Relaxed structures from a DFT study of one Ca atom on free-standing monolayer 1H-MoS2 with a vacancy of one Mo and three of its S neighbours (cut from the upper face)

They can include metastable forms and reference structures, such as a clean host or a free molecule. Learned potentials proposed many of the starting structures, and made any amorphous part.

A slab (CaMo26S51), relaxed in r2SCAN+rVV10:
78
Lattice="14.2758 8.2421 0 -14.2758 8.2421 0 0 0 17" pbc="T T F"
S -3.158 1.841 6.55
S 9.427 7.321 6.548
S -3.25 12.722 6.543
S -1.556 15.503 6.49
S 7.857 4.535 6.64
S -1.592 4.582 6.624
S 1.627 4.546 6.679
S -4.768 4.554 6.739
S 4.735 4.57 6.71
S -6.373 7.292 6.748
S -3.183 7.316 6.706
S 0.01 7.333 6.694
S 3.173 7.346 6.716
S 6.318 7.346 6.696
S -11.102 10.005 6.707
S -7.96 10.04 6.716
S -4.783 10.023 6.69
S -1.568 10.076 6.68
S 1.592 10.104 6.717
S 4.764 10.107 6.746
S 7.939 10.103 6.723
S 0.136 12.898 6.66
S -7.945 4.592 6.784
S -9.6 7.307 6.773
S 3.185 12.897 6.75
S 0.083 1.451 7.185
Mo 11.129 8.149 7.944
Mo -1.701 13.75 7.959
Mo -1.534 2.728 8.083
Mo -4.785 13.715 8.122
Mo 1.633 2.753 8.229
Mo 0.008 5.463 8.219
Mo 6.334 5.497 8.236
Mo -1.587 8.243 8.246
Mo 7.946 8.238 8.227
Mo 9.589 10.932 8.248
Mo -6.357 10.974 8.239
Mo -3.183 10.98 8.212
Mo -0.014 11.034 8.237
Mo 4.75 2.745 8.279
Mo -6.336 5.473 8.318
Mo -3.154 5.473 8.253
Mo 3.168 5.507 8.271
Mo -7.956 8.233 8.296
Mo -4.765 8.222 8.275
Mo -11.158 8.286 8.329
Mo 1.583 8.258 8.265
Mo 4.758 8.255 8.279
Mo 3.164 11.02 8.292
Mo 6.362 10.991 8.314
Mo 4.737 13.747 8.347
Mo 1.639 13.808 8.332
S 1.178 15.78 9.435
S -1.541 4.47 9.743
S 9.652 7.288 9.664
S 11.392 9.818 9.688
S -3.177 12.913 9.68
S -0.155 12.997 9.716
S -4.696 4.516 9.824
S 1.557 4.561 9.804
S 4.765 4.593 9.816
S 7.952 4.594 9.752
S -3.155 7.306 9.814
S -0.008 7.301 9.789
S 3.163 7.339 9.829
S 6.376 7.324 9.804
S 8.002 10.036 9.817
S -7.928 10.084 9.824
S -4.752 10.085 9.798
S -1.593 10.098 9.784
S 1.545 10.107 9.814
S 4.754 10.077 9.85
S 3.12 1.871 9.867
S -6.346 7.323 9.853
S -9.582 7.388 9.869
S 3.112 12.837 9.88
S 6.356 12.813 9.887
Ca -1.452 15.455 10.51

A slab (CaMo26S51), relaxed in r2SCAN+rVV10:
78
Lattice="14.2758 8.2421 0 -14.2758 8.2421 0 0 0 17" pbc="T T F"
Ca -13.123 7.865 6.554
S -0.006 1.944 7.021
S -1.646 4.644 7.108
S 1.617 4.636 7.113
S 11.054 10.087 7.113
S 4.751 4.533 7.21
S -4.793 4.569 7.244
S -3.195 7.344 7.221
S 3.184 7.337 7.22
S 6.332 7.319 7.232
S 9.502 7.34 7.175
S -0.005 7.376 7.178
S -11.163 9.866 7.208
S -7.939 10.031 7.236
S -4.761 10.069 7.24
S -1.58 10.106 7.238
S 1.597 10.098 7.243
S -6.338 12.812 7.223
S -3.115 12.817 7.223
S 0.091 12.911 7.237
S -9.548 7.251 7.307
S -6.357 7.303 7.27
S 4.761 10.083 7.271
S 7.909 10.072 7.259
S 6.33 12.807 7.312
S 3.185 12.874 7.308
S -1.277 15.707 7.76
Mo -1.594 2.789 8.567
Mo 1.506 2.815 8.575
Mo -0.013 5.5 8.679
Mo 3.156 5.477 8.747
Mo 11.085 8.256 8.667
Mo -6.339 5.478 8.838
Mo -3.173 5.494 8.757
Mo 6.332 5.475 8.769
Mo -7.933 8.226 8.825
Mo -4.759 8.24 8.802
Mo 1.582 8.24 8.768
Mo 4.755 8.229 8.801
Mo 7.93 8.221 8.79
Mo -1.589 8.251 8.763
Mo -9.555 10.937 8.755
Mo -6.355 10.98 8.785
Mo -3.177 10.995 8.801
Mo 0.011 11.012 8.8
Mo 3.171 10.986 8.824
Mo 6.349 10.969 8.844
Mo 9.536 10.967 8.776
Mo -1.561 13.687 8.785
Mo -4.729 13.751 8.761
Mo -11.088 8.116 8.931
Mo 1.588 13.745 8.886
Mo 4.763 13.719 8.89
S -13.018 7.548 9.975
S -2.985 1.779 10.236
S -1.532 4.504 10.235
S 1.499 4.521 10.243
S 2.986 1.876 10.262
S -4.712 4.547 10.349
S 4.729 4.532 10.306
S 7.941 4.589 10.316
S -3.152 7.311 10.333
S -0.01 7.291 10.289
S 3.149 7.288 10.329
S 6.344 7.293 10.344
S 9.592 7.339 10.303
S -7.969 10.086 10.34
S -1.581 10.069 10.338
S 1.571 10.052 10.348
S -3.171 12.855 10.347
S -9.493 7.33 10.446
S -6.326 7.325 10.379
S 4.751 10.043 10.384
S 7.974 10.038 10.361
S -4.767 10.078 10.353
S -0.043 12.847 10.41
S 3.127 12.803 10.422
S 6.376 12.788 10.42

A slab (CaMo26S51), relaxed in r2SCAN+rVV10:
78
Lattice="14.2758 8.2421 0 -14.2758 8.2421 0 0 0 17" pbc="T T F"
Ca -1.46 0.844 6.08
S -3.23 1.865 7.64
S -1.595 4.641 7.666
S 1.65 4.599 7.722
S 9.459 7.303 7.666
S -11.066 10.033 7.746
S -3.158 12.755 7.722
S 0.054 12.809 7.746
S -7.964 4.598 7.825
S -4.788 4.596 7.779
S 4.768 4.575 7.782
S -9.569 7.324 7.805
S -6.36 7.319 7.802
S -3.185 7.336 7.777
S 3.19 7.341 7.788
S 6.329 7.332 7.777
S 0.014 7.354 7.76
S -7.925 10.059 7.789
S -4.763 10.051 7.787
S -1.579 10.067 7.781
S 1.602 10.076 7.788
S 4.757 10.091 7.802
S 7.901 10.09 7.779
S -6.362 12.795 7.76
S 3.148 12.867 7.804
S 0.121 1.723 7.886
S -1.433 15.517 7.884
Mo -1.538 2.809 9.131
Mo 11.074 8.169 9.131
Mo 1.632 2.797 9.242
Mo -1.606 13.673 9.241
Mo -4.744 2.739 9.289
Mo -3.16 5.487 9.307
Mo 0.014 5.485 9.268
Mo 3.181 5.503 9.335
Mo 6.351 5.496 9.328
Mo -1.585 8.236 9.328
Mo 1.596 8.244 9.338
Mo 7.944 8.235 9.307
Mo -9.509 10.986 9.332
Mo -6.342 10.979 9.338
Mo -3.175 10.977 9.335
Mo 0.007 10.984 9.332
Mo -4.743 13.729 9.267
Mo -9.563 5.521 9.373
Mo -6.351 5.494 9.361
Mo -7.942 8.24 9.351
Mo -4.763 8.231 9.351
Mo -11.134 8.275 9.354
Mo 4.765 8.252 9.351
Mo 3.169 11 9.351
Mo 6.342 10.995 9.361
Mo 1.542 13.746 9.354
S -13.162 7.599 10.17
S -2.97 1.714 10.709
S -1.529 4.498 10.809
S 9.616 7.317 10.809
S 3.092 1.866 10.879
S -4.724 4.542 10.876
S -7.95 4.59 10.92
S 1.55 4.557 10.855
S 4.769 4.577 10.89
S -6.352 7.323 10.917
S -3.159 7.298 10.887
S 0.003 7.293 10.862
S 3.176 7.324 10.902
S 6.375 7.328 10.887
S -9.588 7.386 10.912
S -7.933 10.077 10.898
S -4.755 10.071 10.902
S -1.58 10.065 10.89
S 1.582 10.074 10.898
S 4.757 10.082 10.917
S 7.981 10.062 10.876
S -6.315 12.835 10.862
S -3.172 12.863 10.855
S -0.071 12.874 10.879
S 3.086 12.852 10.912

A slab (CaMo26S51), relaxed in r2SCAN+rVV10:
78
Lattice="14.2758 8.2421 0 -14.2758 8.2421 0 0 0 17" pbc="T T F"
S -3.186 1.839 6.822
S -1.603 4.611 6.84
S 9.48 7.325 6.838
S -4.776 4.575 6.935
S 1.616 4.585 6.888
S 4.734 4.561 6.934
S 7.902 4.565 6.908
S -6.367 7.317 6.947
S -3.186 7.345 6.914
S 3.166 7.345 6.927
S 6.321 7.329 6.914
S -0.002 7.357 6.909
S -7.97 10.066 6.946
S -4.778 10.069 6.927
S -1.583 10.104 6.934
S 1.573 10.111 6.946
S 4.755 10.098 6.947
S 7.926 10.091 6.935
S -3.164 12.792 6.885
S -7.952 4.592 6.98
S -9.583 7.299 6.998
S -11.131 9.957 6.986
S 0.088 12.904 6.987
S 3.164 12.893 6.997
S 0.07 1.621 7.241
S -1.373 15.611 7.234
Mo -1.599 2.799 8.353
Mo 1.57 2.821 8.441
Mo -0.006 5.493 8.435
Mo 9.514 5.5 8.434
Mo 11.051 8.226 8.351
Mo -1.662 13.716 8.437
Mo -4.729 2.73 8.472
Mo 4.728 2.747 8.51
Mo -6.341 5.49 8.511
Mo -3.17 5.503 8.461
Mo 3.161 5.51 8.488
Mo 6.328 5.496 8.47
Mo -7.941 8.239 8.512
Mo -4.767 8.243 8.486
Mo 4.753 8.249 8.486
Mo 7.925 8.235 8.46
Mo -1.596 8.256 8.47
Mo 1.579 8.26 8.482
Mo -6.363 10.987 8.481
Mo -3.192 10.991 8.487
Mo -0.016 11.017 8.51
Mo 3.17 11 8.512
Mo 6.351 10.989 8.511
Mo -9.523 5.498 8.565
Mo -11.069 8.203 8.628
Mo 1.639 13.728 8.629
Ca 13.785 8.52 9.767
S -1.559 4.546 9.981
S -4.725 4.559 10.034
S 1.535 4.598 10.029
S 4.748 4.593 10.044
S 7.932 4.595 10.01
S -3.169 7.323 10.029
S -0.014 7.318 10.011
S 3.161 7.339 10.042
S 6.349 7.326 10.029
S 9.559 7.318 9.98
S 11.261 9.981 9.986
S -4.775 10.077 10.042
S -1.603 10.077 10.043
S 7.964 10.054 10.034
S -3.214 12.857 10.028
S 3.07 1.878 10.081
S -7.905 4.564 10.087
S -9.469 7.349 10.129
S -6.334 7.329 10.058
S -7.947 10.089 10.052
S 1.564 10.081 10.052
S 4.762 10.063 10.058
S 3.178 12.768 10.129
S -0.094 12.89 10.079
S -12.581 7.264 10.178

A slab (CaMo26S51), relaxed in r2SCAN+rVV10:
78
Lattice="14.2758 8.2421 0 -14.2758 8.2421 0 0 0 17" pbc="T T F"
S -3.189 1.844 6.901
S 3.163 1.828 6.863
S -1.614 4.66 6.9
S 1.609 4.697 6.871
S -9.405 7.289 6.871
S 9.453 7.317 6.924
S -3.213 12.772 6.924
S 0.001 12.802 6.902
S 3.227 12.758 6.9
S 0 1.796 6.995
S -4.748 4.56 7.017
S 4.747 4.556 7.008
S 7.889 4.556 7.01
S -12.723 7.346 6.999
S -6.311 7.312 7.017
S 6.322 7.31 7.026
S -3.177 7.357 7.021
S -0.006 7.397 6.998
S 3.175 7.364 7.017
S -7.957 10.076 7.008
S -4.785 10.064 7.025
S -1.589 10.095 7.022
S 1.574 10.094 7.017
S 4.782 10.056 7.021
S 7.948 10.063 7.022
S 6.401 12.782 6.998
S 12.799 7.39 7.148
Mo 1.523 2.87 8.319
Mo -11.029 8.129 8.32
Mo -1.572 2.826 8.38
Mo 11.058 8.196 8.404
Mo -1.649 13.721 8.405
Mo 1.659 13.71 8.382
Mo 4.68 2.703 8.527
Mo -0.004 5.514 8.489
Mo 3.153 5.504 8.541
Mo 9.516 5.495 8.515
Mo -7.933 8.223 8.541
Mo 4.772 13.725 8.49
Mo -6.323 5.479 8.573
Mo -3.16 5.502 8.551
Mo 6.318 5.475 8.576
Mo -4.76 8.243 8.588
Mo 4.758 8.242 8.588
Mo 7.93 8.222 8.565
Mo -1.59 8.271 8.576
Mo 1.583 8.271 8.573
Mo -6.376 10.978 8.576
Mo -3.191 11 8.565
Mo -0.006 11.047 8.555
Mo 3.184 10.998 8.552
Mo 6.367 10.973 8.576
Mo 9.564 10.957 8.555
Ca 0.095 0.057 9.302
S 2.824 1.633 9.949
S -2.923 1.704 10.021
S -1.531 4.534 10.048
S 1.53 4.534 10.034
S -9.584 7.303 10.034
S 3.16 12.892 10.049
S 0.011 13.1 10.022
S -4.719 4.546 10.117
S 4.698 4.524 10.101
S 7.936 4.583 10.109
S -6.36 7.318 10.127
S -3.162 7.322 10.133
S -0.002 7.317 10.101
S 3.157 7.318 10.128
S 6.346 7.309 10.137
S 9.582 7.312 10.067
S -8.01 10.05 10.101
S -4.774 10.085 10.136
S -1.582 10.125 10.125
S 1.577 10.126 10.117
S 4.759 10.086 10.133
S 7.976 10.053 10.125
S 6.334 12.825 10.101
S -3.153 12.886 10.067
